Relaxed surfaces of TlTa4C16Hf16Sb8 (P-3m1)

Miller indices refer to the conventional cell with roughly a = 6.5 Å, c = 20.7 Å. A slab's termination, or an adsorbate's site, needn't be the most stable one. Unless it was free, the lattice is the bulk crystal's, which may come from another functional.

A (0001) slab (32 C, 32 Hf, 16 Sb, 8 Ta and 2 Tl atoms), relaxed in r2SCAN+rVV10:
90
Lattice="6.5456 0 0 0 11.3373 0 0 0 35.6971" pbc="T T F"
Tl 0 0.046 7.766
Sb 3.273 1.894 10.31
Sb 1.647 4.744 10.294
Sb 4.899 4.744 10.294
Sb 3.273 7.499 10.293
Sb 0 7.557 10.306
Sb 0 1.952 10.362
Sb 1.647 10.376 10.358
Sb 4.899 10.376 10.358
Hf 1.638 0.949 12.705
Hf 4.907 0.949 12.705
Hf 0 3.792 12.7
Hf 3.273 3.783 12.7
Hf 1.636 6.612 12.701
Hf 4.91 6.612 12.701
Hf 0 9.442 12.706
Hf 3.273 9.437 12.696
C 0 0.001 13.882
C 1.636 2.838 13.882
C 4.91 2.838 13.882
C 0 5.671 13.887
C 3.273 5.669 13.883
C 1.637 8.501 13.883
C 4.908 8.501 13.883
C 3.273 11.334 13.878
Hf 0 1.891 15.278
Hf 3.273 1.89 15.28
Hf 1.636 4.724 15.282
Hf 4.909 4.724 15.282
Hf 0 7.558 15.283
Hf 3.273 7.558 15.282
Hf 1.637 10.392 15.278
Hf 4.908 10.392 15.278
C 1.636 0.945 16.607
C 4.909 0.945 16.607
C 0 3.779 16.608
C 3.273 3.779 16.609
C 1.636 6.613 16.609
C 4.909 6.613 16.609
C 0 9.448 16.607
C 3.273 9.448 16.607
Ta 0 0 17.846
Ta 1.636 2.834 17.849
Ta 4.909 2.834 17.849
Ta 1.636 8.503 17.849
Ta 4.909 8.503 17.849
Ta 3.273 11.336 17.846
Ta 0 5.67 17.851
Ta 3.273 5.669 17.851
C 0 1.89 19.088
C 3.273 1.89 19.089
C 1.637 4.724 19.09
C 4.909 4.724 19.09
C 0 7.558 19.09
C 3.273 7.558 19.09
C 1.636 10.393 19.088
C 4.909 10.393 19.088
Hf 1.637 0.944 20.415
Hf 4.909 0.944 20.415
Hf 0 3.778 20.417
Hf 3.273 3.778 20.419
Hf 1.636 6.614 20.419
Hf 4.91 6.614 20.419
Hf 0 9.447 20.415
Hf 3.273 9.448 20.414
C 0 0 21.814
C 1.637 2.83 21.815
C 4.909 2.83 21.815
C 0 5.672 21.819
C 3.273 5.668 21.815
C 1.635 8.505 21.814
C 4.91 8.505 21.814
C 3.273 11.334 21.81
Hf 0 1.886 22.997
Hf 3.273 1.877 22.997
Hf 1.634 4.719 22.992
Hf 4.911 4.719 22.992
Hf 0 7.569 23.001
Hf 3.273 7.564 22.991
Hf 1.637 10.394 22.996
Hf 4.908 10.394 22.996
Sb 3.273 3.717 25.335
Sb 1.626 6.63 25.339
Sb 4.92 6.63 25.339
Sb 1.626 0.925 25.403
Sb 4.919 0.925 25.403
Sb 0 3.774 25.387
Sb 3.273 9.449 25.392
Sb 0 9.507 25.404
Tl 3.273 5.622 27.931

A (01-13) slab (48 C, 48 Hf, 24 Sb, 12 Ta and 3 Tl atoms), relaxed in r2SCAN+rVV10 with the first 49 atoms held:
135
Lattice="6.5456 0 0 -3.2728 26.7875 0 0 0 28.2273" pbc="T T F"
Sb 0 10.64 11.88
Sb 3.273 10.616 11.921
Sb -1.651 17.987 11.968
Sb 1.651 17.987 11.968
C 0 6.662 12.704
C 3.273 6.667 12.699
Hf 1.634 8.18 12.679
Hf 4.911 8.18 12.679
Hf 1.636 4.986 12.857
Hf 4.909 4.986 12.857
Ta 1.636 1.799 13.03
Ta 4.909 1.799 13.03
C 0 3.358 12.972
C 3.273 3.358 12.973
Tl 0 15.193 13.03
C 0 0.241 13.087
C 3.273 0.241 13.087
Hf -1.636 25.4 13.202
Hf 1.636 25.4 13.202
Hf -1.634 22.206 13.38
Hf 1.634 22.206 13.38
C 0 23.724 13.356
C 3.273 23.72 13.361
Sb 1.651 12.399 14.092
Sb 4.895 12.399 14.092
Sb 3.273 19.77 14.138
Sb 0 19.746 14.179
C 1.636 8.461 14.892
C 4.91 8.461 14.892
Hf 0 9.977 14.866
Hf 3.273 9.974 14.872
Hf 0 6.786 15.046
Hf 3.273 6.785 15.047
Ta 0 3.599 15.22
Ta 3.273 3.599 15.22
C 1.637 5.156 15.162
C 4.909 5.156 15.162
C 1.637 2.041 15.277
C 4.909 2.041 15.277
Hf 0 0.412 15.393
Hf 3.273 0.412 15.392
C -1.637 25.524 15.547
C 1.637 25.524 15.547
Hf 0 24.011 15.567
Hf 3.273 24.008 15.573
Sb 0 14.214 16.301
Sb 3.273 14.238 16.26
Sb -1.622 21.586 16.347
Sb 1.622 21.586 16.347
Sb 0 6.747 7.297
Sb 3.273 6.788 7.342
C 0 2.988 8.343
C 3.273 2.99 8.337
Hf 1.635 4.451 8.282
Hf 4.911 4.451 8.282
Hf 1.636 1.349 8.591
Hf 4.91 1.349 8.591
Sb 3.273 16.379 8.556
C 0 26.568 8.623
C 3.273 26.569 8.619
C 0 23.523 8.738
C 3.273 23.521 8.74
Tl 3.273 11.567 8.826
C 0 20.209 8.914
C 3.273 20.236 8.949
Hf -1.636 21.933 8.922
Hf 1.636 21.933 8.922
Ta -1.636 25.049 8.885
Ta 1.636 25.049 8.885
Hf -1.661 18.765 9.007
Hf 1.661 18.765 9.007
Sb 0 16.364 9.579
Sb 1.63 8.761 9.656
Sb 4.915 8.761 9.656
C 1.636 4.842 10.479
C 4.91 4.842 10.479
Hf 0 6.366 10.451
Hf 3.273 6.358 10.459
Hf 0 3.192 10.701
Hf 3.273 3.192 10.7
C 1.637 1.559 10.781
C 4.909 1.559 10.781
Ta 0 0.035 10.933
Ta 3.273 0.038 10.932
C -1.639 25.243 10.93
C 1.639 25.243 10.93
C -1.634 21.963 11.149
C 1.634 21.963 11.149
Hf 0 23.603 11.095
Hf 3.273 23.605 11.098
Hf 0 20.44 11.199
Hf 3.273 20.442 11.208
Hf 1.638 11.763 17.034
Hf 4.908 11.763 17.034
C 0 10.232 17.09
C 3.273 10.23 17.093
Hf 1.636 8.586 17.151
Hf 4.91 8.586 17.151
Ta 1.637 5.362 17.318
Ta 4.909 5.362 17.318
C 0 6.946 17.318
C 3.273 6.947 17.318
Tl 3.273 17.555 17.356
Hf 1.636 2.209 17.546
Hf 4.909 2.209 17.546
C 0 3.842 17.468
C 3.273 3.842 17.469
C 0 0.559 17.762
C 3.273 0.558 17.762
Hf -1.637 25.823 17.78
Hf 1.637 25.823 17.78
Sb 0 23.383 18.61
Sb 3.273 23.38 18.595
Hf 3.273 13.454 19.203
Hf 0 10.258 19.312
Hf 3.273 10.27 19.318
C 1.643 11.979 19.295
C 4.902 11.979 19.295
Hf 0 13.414 19.264
Ta 0 7.141 19.362
Ta 3.273 7.145 19.362
C 1.637 8.672 19.503
C 4.908 8.672 19.503
Sb -1.557 15.868 19.524
Sb 1.557 15.868 19.524
C 1.636 5.619 19.628
C 4.91 5.619 19.628
Hf 0 4.049 19.658
Hf 3.273 4.05 19.659
C 1.636 2.402 19.909
C 4.909 2.402 19.909
Hf 0 0.94 19.955
Hf 3.273 0.938 19.953
Sb -1.637 25.369 20.873
Sb 1.637 25.369 20.873

A (0001) slab (16 C, 16 Hf, 8 Sb, 4 Ta and 1 Tl atoms), relaxed in r2SCAN+rVV10 with the first 28 atoms held:
45
Lattice="6.5456 0 0 -3.2728 5.6686 0 0 0 32.9089" pbc="T T F"
Hf 0 1.89 12.489
Hf 3.273 1.89 12.488
Hf -1.636 4.724 12.489
Hf 1.636 4.724 12.489
C 1.636 0.945 13.82
C 4.91 0.945 13.82
C 0 3.779 13.82
C 3.273 3.78 13.82
Ta 0 0 15.06
Ta 3.273 0 15.06
Ta -1.636 2.834 15.06
Ta 1.636 2.834 15.06
C 0 1.889 16.3
C 3.273 1.89 16.301
C -1.637 4.724 16.3
C 1.637 4.724 16.3
Hf 1.636 0.945 17.632
Hf 4.909 0.945 17.632
Hf 0 3.779 17.633
Hf 3.273 3.779 17.632
C 0 0 19.031
C -1.636 2.835 19.025
C 1.636 2.835 19.025
C 0 5.668 19.025
Hf 0 1.892 20.213
Hf 3.273 1.89 20.207
Hf -1.634 4.723 20.213
Hf 1.634 4.723 20.213
Sb 0 1.889 7.507
Sb 3.273 1.89 7.507
Sb -1.636 4.724 7.507
Sb 1.636 4.724 7.507
Hf 1.636 0.945 9.909
Hf 4.91 0.945 9.909
Hf 0 3.779 9.909
Hf 3.273 3.78 9.909
C 0 0 11.09
C 3.273 0 11.09
C -1.637 2.834 11.09
C 1.637 2.834 11.09
Sb 1.641 0.947 22.56
Sb 4.905 0.947 22.56
Sb 0 3.779 22.604
Sb 3.273 3.774 22.56
Tl 0 0 25.143

A (01-13) slab (48 C, 48 Hf, 24 Sb, 12 Ta and 3 Tl atoms), relaxed in r2SCAN+rVV10 with the first 45 atoms held:
135
Lattice="6.5456 0 0 -3.2728 26.7875 0 0 0 27.4526" pbc="T T F"
Sb 0 7.017 11.921
Sb 3.273 7.041 11.88
Sb -1.622 14.388 11.968
Sb 1.622 14.388 11.968
C 0 3.068 12.699
C 3.273 3.064 12.704
Hf 1.639 4.582 12.679
Hf 4.907 4.582 12.679
Hf 1.636 1.387 12.857
Hf 4.909 1.387 12.857
Tl 3.273 11.594 13.03
Ta -1.636 24.988 13.03
Ta 1.636 24.988 13.03
C 0 26.546 12.972
C 3.273 26.546 12.973
C 0 23.43 13.087
C 3.273 23.43 13.087
Hf -1.636 21.801 13.202
Hf 1.636 21.801 13.202
Hf -1.639 18.607 13.38
Hf 1.639 18.607 13.38
C 0 20.121 13.361
C 3.273 20.125 13.356
Sb 1.622 8.8 14.092
Sb 4.924 8.8 14.092
Sb 0 16.172 14.138
Sb 3.273 16.148 14.179
C 1.637 4.862 14.892
C 4.908 4.862 14.892
Hf 0 6.375 14.872
Hf 3.273 6.379 14.866
Hf 0 3.187 15.047
Hf 3.273 3.187 15.046
Ta 0 0 15.22
Ta 3.273 0 15.22
C 1.636 1.558 15.162
C 4.91 1.558 15.162
C -1.637 25.23 15.277
C 1.637 25.23 15.277
Hf 0 23.6 15.393
Hf 3.273 23.601 15.392
C -1.636 21.925 15.547
C 1.636 21.925 15.547
Hf 0 20.409 15.573
Hf 3.273 20.412 15.567
Sb 1.801 14.268 6.013
Sb 4.745 14.268 6.013
Tl 0 11.656 6.838
Sb 0 3.209 7.36
Sb 3.273 3.221 7.37
Sb 3.273 12.745 8.013
Hf 1.637 0.87 8.29
Hf 4.909 0.87 8.29
C 0 26.198 8.34
C 3.273 26.198 8.346
C 0 22.988 8.622
C 3.273 22.989 8.617
Hf -1.637 24.553 8.591
Hf 1.637 24.553 8.591
Hf -1.634 15.225 8.742
Hf 1.634 15.225 8.742
C 0 19.949 8.736
C 3.273 19.948 8.731
C 0 16.674 8.894
C 3.273 16.68 8.916
Hf -1.645 18.372 8.904
Hf 1.645 18.372 8.904
Ta -1.637 21.469 8.885
Ta 1.637 21.469 8.885
Sb 1.634 5.22 9.661
Sb 4.911 5.22 9.661
Sb 0 12.936 9.886
C 1.637 1.248 10.488
C 4.909 1.248 10.488
Hf 0 2.777 10.464
Hf 3.273 2.776 10.466
Hf 0 26.387 10.702
Hf 3.273 26.386 10.704
C -1.636 24.752 10.78
C 1.636 24.752 10.78
C -1.636 21.652 10.932
C 1.636 21.652 10.932
Ta 0 23.224 10.94
Ta 3.273 23.219 10.932
Hf 0 16.824 11.138
C -1.635 18.353 11.146
C 1.635 18.353 11.146
Hf 0 20.009 11.09
Hf 3.273 20.004 11.095
Hf 3.273 16.811 11.164
Sb -1.69 18.125 16.616
Sb 1.69 18.125 16.616
Sb 0 10.699 16.805
Sb 3.273 10.755 17.008
C 0 6.633 17.119
C 3.273 6.628 17.117
Hf 1.646 8.164 17.145
Hf 4.899 8.164 17.145
Hf 1.637 4.965 17.163
Hf 4.909 4.965 17.163
Ta 1.637 1.742 17.318
Ta 4.909 1.742 17.318
C 0 3.32 17.315
C 3.273 3.32 17.316
C 0 0.22 17.47
C 3.273 0.22 17.472
Hf -1.64 25.377 17.53
Hf 1.64 25.377 17.53
C 3.273 23.775 17.704
Hf -1.66 22.196 17.767
Hf 1.66 22.196 17.767
C 0 23.698 17.771
Tl 0 13.344 18.677
Sb 0 19.868 18.66
Ta 0 3.481 19.363
Ta 3.273 3.483 19.366
Hf 0 6.564 19.369
Hf 3.273 6.571 19.368
C 1.654 8.229 19.43
C 4.892 8.229 19.43
C 1.635 4.982 19.523
C 4.91 4.982 19.523
Hf 0 9.67 19.536
C 1.635 1.946 19.637
C 4.911 1.946 19.637
Hf 0 0.41 19.661
Hf 3.273 0.401 19.661
Hf 3.273 9.693 19.689
Hf 0 24.066 19.931
Hf 3.273 24.087 19.88
C -1.602 25.494 19.925
C 1.602 25.494 19.925
Sb 3.273 21.254 20.176
Sb -1.418 11.611 21.218
Sb 1.418 11.611 21.218

A (01-13) slab (80 C, 80 Hf, 40 Sb, 20 Ta and 5 Tl atoms), relaxed in r2SCAN+rVV10 with the first 45 atoms held:
225
Lattice="6.5456 0 0 -3.2728 26.7875 0 0 0 36.2122" pbc="T T F"
Sb 0 10.64 16.26
Sb 3.273 10.616 16.301
Sb -1.651 17.987 16.347
Sb 1.651 17.987 16.347
C 0 6.662 17.083
C 3.273 6.667 17.079
Hf 1.634 8.18 17.059
Hf 4.911 8.18 17.059
Hf 1.636 4.986 17.237
Hf 4.909 4.986 17.237
Ta 1.636 1.799 17.409
Ta 4.909 1.799 17.409
C 0 3.358 17.352
C 3.273 3.358 17.352
Tl 0 15.193 17.409
C 0 0.241 17.466
C 3.273 0.241 17.467
Hf -1.636 25.4 17.582
Hf 1.636 25.4 17.582
C 0 23.724 17.736
C 3.273 23.72 17.74
Hf -1.634 22.206 17.76
Hf 1.634 22.206 17.76
Sb 1.651 12.399 18.471
Sb 4.895 12.399 18.471
Sb 3.273 19.77 18.518
Sb 0 19.746 18.559
Hf 0 9.977 19.246
C 1.636 8.461 19.272
C 4.91 8.461 19.272
Hf 3.273 9.974 19.252
Hf 0 6.786 19.426
Hf 3.273 6.785 19.427
C 1.637 5.156 19.542
C 4.909 5.156 19.542
Ta 0 3.599 19.599
Ta 3.273 3.599 19.599
C 1.637 2.041 19.657
C 4.909 2.041 19.657
Hf 0 0.412 19.772
Hf 3.273 0.412 19.772
Hf 0 24.011 19.947
C -1.637 25.524 19.927
C 1.637 25.524 19.927
Hf 3.273 24.008 19.953
Sb -1.797 15.262 5.369
Sb 1.797 15.262 5.369
Tl 0 12.536 5.654
Sb 3.273 13.27 6.895
Sb 0 3.247 7.355
Sb 3.273 3.253 7.361
Hf 1.636 0.913 8.309
Hf 4.909 0.913 8.309
Hf -1.639 15.477 8.266
Hf 1.639 15.477 8.266
C 0 26.248 8.363
C 3.273 26.249 8.366
Hf -1.636 24.617 8.633
Hf 1.636 24.617 8.633
C 0 16.867 8.67
C 3.273 16.876 8.676
C 0 20.079 8.721
C 3.273 20.08 8.719
C 0 23.071 8.662
C 3.273 23.072 8.66
Hf -1.637 18.529 8.804
Hf 1.637 18.529 8.804
Sb 0 12.986 8.927
Ta -1.637 21.573 8.919
Ta 1.637 21.573 8.919
Sb 1.636 5.221 9.618
Sb 4.91 5.221 9.618
C 1.636 1.275 10.505
C 4.91 1.275 10.505
Hf 0 2.792 10.462
Hf 3.273 2.792 10.463
Hf 0 26.423 10.732
Hf 3.273 26.422 10.732
C -1.636 24.793 10.827
C 1.636 24.793 10.827
Hf 3.273 16.828 10.917
Hf 0 16.848 10.961
C -1.637 21.691 10.968
C 1.637 21.691 10.968
Ta 0 23.277 10.991
Ta 3.273 23.276 10.991
Sb -1.606 14.254 11.089
Sb 1.606 14.254 11.089
C -1.639 18.37 11.053
C 1.639 18.37 11.053
Hf 0 20.04 11.094
Hf 3.273 20.039 11.094
Sb 0 7.007 11.8
Sb 3.273 7.013 11.811
C 0 3.089 12.683
C 3.273 3.089 12.684
Hf 1.636 4.597 12.671
Hf 4.91 4.597 12.671
Hf 1.637 1.425 12.868
Hf 4.909 1.425 12.868
C 0 26.582 13.001
C 3.273 26.583 13
Ta -1.635 25.027 13.078
Ta 1.635 25.027 13.078
Hf -1.637 21.784 13.241
Hf 1.637 21.784 13.241
C 3.273 23.448 13.154
C 0 23.452 13.152
Hf -1.636 18.541 13.332
Hf 1.636 18.541 13.332
Tl 3.273 12.583 13.401
C 0 20.092 13.382
C 3.273 20.092 13.375
Sb 3.273 16.004 13.767
Sb 0 16.09 13.94
Sb 1.635 8.836 14.06
Sb 4.911 8.836 14.06
C 1.637 4.877 14.886
C 4.909 4.877 14.886
Hf 0 6.397 14.852
Hf 3.273 6.396 14.854
Hf 3.273 3.209 15.05
Hf 0 3.206 15.05
Ta 0 0.022 15.236
Ta 3.273 0.028 15.233
C 1.636 1.574 15.171
C 4.91 1.574 15.171
C -1.636 25.244 15.306
C 1.636 25.244 15.306
Hf 0 23.61 15.401
Hf 3.273 23.611 15.403
Hf 0 20.396 15.567
Hf 3.273 20.389 15.559
C -1.634 21.921 15.575
C 1.634 21.921 15.575
Sb 0 14.303 20.753
Sb 3.273 14.353 20.756
Sb -1.627 21.587 20.769
Sb 1.627 21.587 20.769
C 0 10.284 21.431
C 3.273 10.278 21.434
Hf 1.638 11.816 21.443
Hf 4.907 11.816 21.443
Hf 1.636 8.586 21.604
Hf 4.909 8.586 21.604
C 0 6.951 21.697
C 3.273 6.95 21.698
C 0 3.833 21.823
C 3.273 3.832 21.824
Ta 1.638 5.37 21.781
Ta 4.907 5.37 21.781
Hf 1.644 2.202 21.951
Hf 4.902 2.202 21.951
C 0 0.527 22.124
C 3.273 0.52 22.123
Hf -1.629 25.791 22.154
Hf 1.629 25.791 22.154
Sb 0 23.386 22.994
Sb 3.273 23.422 23.048
Sb -1.638 16.088 23.112
Sb 1.638 16.088 23.112
Tl 3.273 19.201 23.1
C 1.636 12.08 23.641
C 4.91 12.08 23.641
Hf 0 13.631 23.697
Hf 3.273 13.618 23.697
Hf 0 10.403 23.767
Hf 3.273 10.398 23.769
Ta 0 7.168 23.923
Ta 3.273 7.162 23.922
C 1.637 8.732 23.856
C 4.909 8.732 23.856
C 1.638 5.619 23.99
C 4.908 5.619 23.99
Hf 0 3.982 24.131
Hf 3.273 3.971 24.134
Hf 0 0.841 24.28
Hf 3.273 0.823 24.336
C 1.641 2.332 24.293
C 4.905 2.332 24.293
Sb -1.702 25.356 25.387
Sb 1.702 25.356 25.387
Sb 0 17.905 25.828
Hf 1.636 12.128 25.931
Hf 4.909 12.128 25.931
Ta 1.636 8.902 26.022
Ta 4.909 8.902 26.022
C 0 10.484 26.047
C 3.273 10.483 26.047
C 0 13.806 25.958
C 3.273 13.798 25.959
Hf -1.649 15.334 26.06
Hf 1.649 15.334 26.06
C 0 7.387 26.181
C 3.273 7.386 26.184
Sb 3.273 17.939 26.187
Hf 1.634 5.757 26.251
Hf 4.911 5.757 26.251
C 0 4.165 26.436
Hf 1.614 2.592 26.513
Hf 4.931 2.592 26.513
C 3.273 4.096 26.493
Sb 3.273 0.32 27.466
Tl 0 20.371 27.982
Ta 0 10.598 28.098
Ta 3.273 10.597 28.099
Hf 0 13.656 28.207
Hf 3.273 13.656 28.208
C 1.635 12.086 28.298
C 4.911 12.086 28.298
Hf 3.273 7.542 28.378
Hf 0 7.553 28.378
C 1.635 9.077 28.36
C 4.91 9.077 28.36
C -1.65 15.304 28.351
C 1.65 15.304 28.351
Hf 0 16.748 28.511
Hf 0 4.459 28.613
Hf 3.273 4.432 28.654
C 1.669 5.862 28.653
C 4.876 5.862 28.653
Hf 3.273 16.728 28.744
Sb 0 1.613 28.891
Sb -1.416 18.497 30.405
Sb 1.416 18.497 30.405

A (01-12) slab (48 C, 48 Hf, 24 Sb, 12 Ta and 3 Tl atoms), relaxed in r2SCAN+rVV10 with the first 49 atoms held:
135
Lattice="6.5456 0 0 0 23.5988 0 0 0 29.1113" pbc="T T F"
Hf 1.639 4.974 11.668
Hf 4.907 4.974 11.668
Hf 0 17.27 12.472
Hf 3.273 17.265 12.477
C 1.637 18.761 12.733
C 4.908 18.761 12.733
Sb 1.622 14.742 12.789
Sb 4.924 14.742 12.789
Hf 0 20.435 12.892
Hf 3.273 20.435 12.892
C 1.636 22.057 13.081
C 4.91 22.057 13.081
Ta 0 0 13.314
Ta 3.273 0 13.314
Tl 3.273 11.799 13.314
C 1.636 1.541 13.546
C 4.91 1.541 13.546
Hf 0 3.163 13.735
Hf 3.273 3.164 13.735
Sb 1.622 8.857 13.839
Sb 4.924 8.857 13.839
C 1.637 4.838 13.895
C 4.908 4.838 13.895
Hf 0 6.329 14.156
Hf 3.273 6.333 14.15
Hf 1.639 18.625 14.959
Hf 4.907 18.625 14.959
C 0 20.116 15.221
C 3.273 20.121 15.217
Sb 0 16.091 15.252
Sb 3.273 16.06 15.289
Hf 1.636 21.797 15.378
Hf 4.909 21.797 15.378
C 0 23.419 15.566
C 3.273 23.419 15.567
Ta 1.636 1.362 15.8
Ta 4.909 1.362 15.8
C 0 2.904 16.032
C 3.273 2.903 16.033
Hf 1.636 4.525 16.221
Hf 4.909 4.525 16.221
Sb 3.273 10.231 16.347
Sb 0 10.262 16.31
C 0 6.201 16.382
C 3.273 6.206 16.378
Hf 1.634 7.697 16.64
Hf 4.911 7.697 16.64
Hf 0 19.989 17.449
Hf 3.273 19.993 17.443
Sb 1.415 13.263 5.295
Sb 5.13 13.263 5.295
Hf 3.273 14.902 7.113
Hf 0 14.879 7.292
Tl 0 11.099 7.494
C 1.652 16.284 7.65
C 4.894 16.284 7.65
Hf 0 17.907 8.017
Hf 3.273 17.902 8.018
C 1.635 19.486 8.159
C 4.91 19.486 8.159
Ta 0 20.936 8.595
Ta 3.273 20.936 8.594
C 1.636 22.478 8.616
C 4.909 22.478 8.616
Sb 1.638 6.002 8.691
Sb 4.907 6.002 8.691
Hf 0 0.415 8.876
Hf 3.273 0.415 8.876
C 1.636 2.08 8.939
C 4.909 2.08 8.939
Hf 0 3.522 9.167
Hf 3.273 3.52 9.165
Sb 3.273 13.357 9.537
Sb 0 13.37 9.798
Hf 1.647 15.926 9.909
Hf 4.898 15.926 9.909
C 0 17.425 10.216
C 3.273 17.43 10.219
Hf 1.636 19.072 10.484
Hf 4.909 19.072 10.484
C 0 20.72 10.64
C 3.273 20.718 10.639
Ta 1.637 22.264 10.929
Ta 4.908 22.264 10.929
C 0 0.196 11.065
C 3.273 0.196 11.064
Hf 1.636 1.812 11.293
Hf 4.909 1.812 11.293
Sb 0 7.513 11.284
Sb 3.273 7.517 11.289
C 0 3.473 11.39
C 3.273 3.471 11.39
C 1.636 21.492 17.724
C 4.909 21.492 17.724
Sb 1.634 17.44 17.811
Sb 4.912 17.44 17.811
Hf 0 23.148 17.821
Hf 3.273 23.148 17.821
C 1.636 1.167 18.05
C 4.909 1.167 18.05
Ta 0 2.697 18.181
Ta 3.273 2.695 18.184
C 1.635 4.242 18.474
C 4.911 4.242 18.474
Hf 0 5.896 18.627
Hf 3.273 5.895 18.624
C 1.636 7.533 18.897
C 4.909 7.533 18.897
Hf 3.273 9.026 19.199
Hf 0 9.054 19.192
Sb 1.695 11.652 19.37
Sb 4.851 11.652 19.37
Hf 1.636 21.44 19.949
Hf 4.91 21.44 19.949
Hf 1.636 0.947 20.238
Hf 4.909 0.947 20.238
C 0 22.885 20.173
C 3.273 22.883 20.177
Sb 0 18.968 20.431
Sb 3.273 18.953 20.407
C 0 2.485 20.499
C 3.273 2.486 20.496
Ta 1.637 4.025 20.517
Ta 4.908 4.025 20.517
C 3.273 5.477 20.946
C 0 5.478 20.957
Hf 1.637 7.054 21.09
Hf 4.908 7.054 21.09
Tl 0 13.91 21.275
C 0 8.68 21.417
C 3.273 8.676 21.533
Hf 1.602 10.075 21.874
Hf 4.943 10.075 21.874
Sb 3.273 12.505 22.001
Sb 0 11.802 23.582

A (01-11) slab (32 C, 32 Hf, 16 Sb, 8 Ta and 2 Tl atoms), relaxed in r2SCAN+rVV10 with the first 45 atoms held:
90
Lattice="6.5456 0 0 -3.2728 21.4593 0 0 0 28.3505" pbc="T T F"
C 1.637 4.572 11.749
C 4.908 4.572 11.749
Hf -1.636 19.228 11.653
Hf 1.636 19.228 11.653
C 0 20.762 12.213
C 3.273 20.762 12.212
Hf 0 5.962 12.348
Hf 3.273 5.967 12.344
Sb 1.622 8.494 12.625
Sb 4.924 8.494 12.625
Ta 1.636 0.749 12.796
Ta 4.909 0.749 12.796
Tl 3.273 11.478 12.796
Sb -1.622 14.462 12.967
Sb 1.622 14.462 12.967
Hf 0 16.995 13.245
Hf 3.273 16.99 13.249
C 0 2.195 13.38
C 3.273 2.194 13.38
C -1.637 18.385 13.844
C 1.637 18.385 13.844
Hf 1.636 3.728 13.939
Hf 4.909 3.728 13.939
Hf 0 19.977 14.387
Hf 3.273 19.977 14.387
C 0 5.321 14.484
C 3.273 5.327 14.481
C 1.637 0.052 14.947
C 4.909 0.052 14.947
Hf 1.634 6.717 15.081
Hf 4.911 6.717 15.081
Sb 3.273 9.25 15.383
Sb 0 9.288 15.355
Ta 0 1.497 15.53
Ta 3.273 1.497 15.53
Sb 0 15.204 15.677
Sb 3.273 15.166 15.705
Hf -1.639 17.737 15.979
Hf 1.639 17.737 15.979
C 1.637 2.943 16.113
C 4.909 2.943 16.113
C 0 19.127 16.579
C 3.273 19.133 16.576
Hf 0 4.478 16.673
Hf 3.273 4.477 16.673
Sb -1.365 14.625 5.425
Sb 1.365 14.625 5.425
Hf 3.273 15.91 7.51
Hf 0 15.772 7.747
C -1.642 17.127 8.31
C 1.642 17.127 8.31
Hf 0 18.63 9.021
Hf 3.273 18.636 9.022
Sb 3.273 13.86 9.467
C -1.635 20.159 9.503
C 1.635 20.159 9.503
Sb 0 13.782 10.024
Ta 0 0.011 10.261
Ta 3.273 0.005 10.26
Hf -1.653 16.295 10.435
Hf 1.653 16.295 10.435
C 1.635 1.515 10.671
C 4.91 1.515 10.671
C 0 17.671 11.069
C 3.273 17.68 11.076
Hf 0 2.966 11.299
Hf 3.273 2.966 11.3
Hf -1.635 20.735 17.026
Hf 1.635 20.735 17.026
Tl 0 12.07 17.138
C 1.634 6.034 17.266
C 4.912 6.034 17.266
C 0 0.726 17.653
C 3.273 0.726 17.654
Hf 0 7.42 17.924
Hf 3.273 7.399 17.925
Ta 1.636 2.229 18.061
Ta 4.909 2.229 18.061
C 0 3.534 18.819
C 3.273 3.534 18.821
Sb 1.67 9.832 18.787
Sb 4.875 9.832 18.787
Hf 1.635 5.048 19.309
Hf 4.91 5.048 19.309
C 0 6.535 20.038
C 3.273 6.542 20.032
Hf 1.634 7.78 20.813
Hf 4.912 7.78 20.813
Sb 3.273 9.048 22.949
Sb 0 9.074 22.924
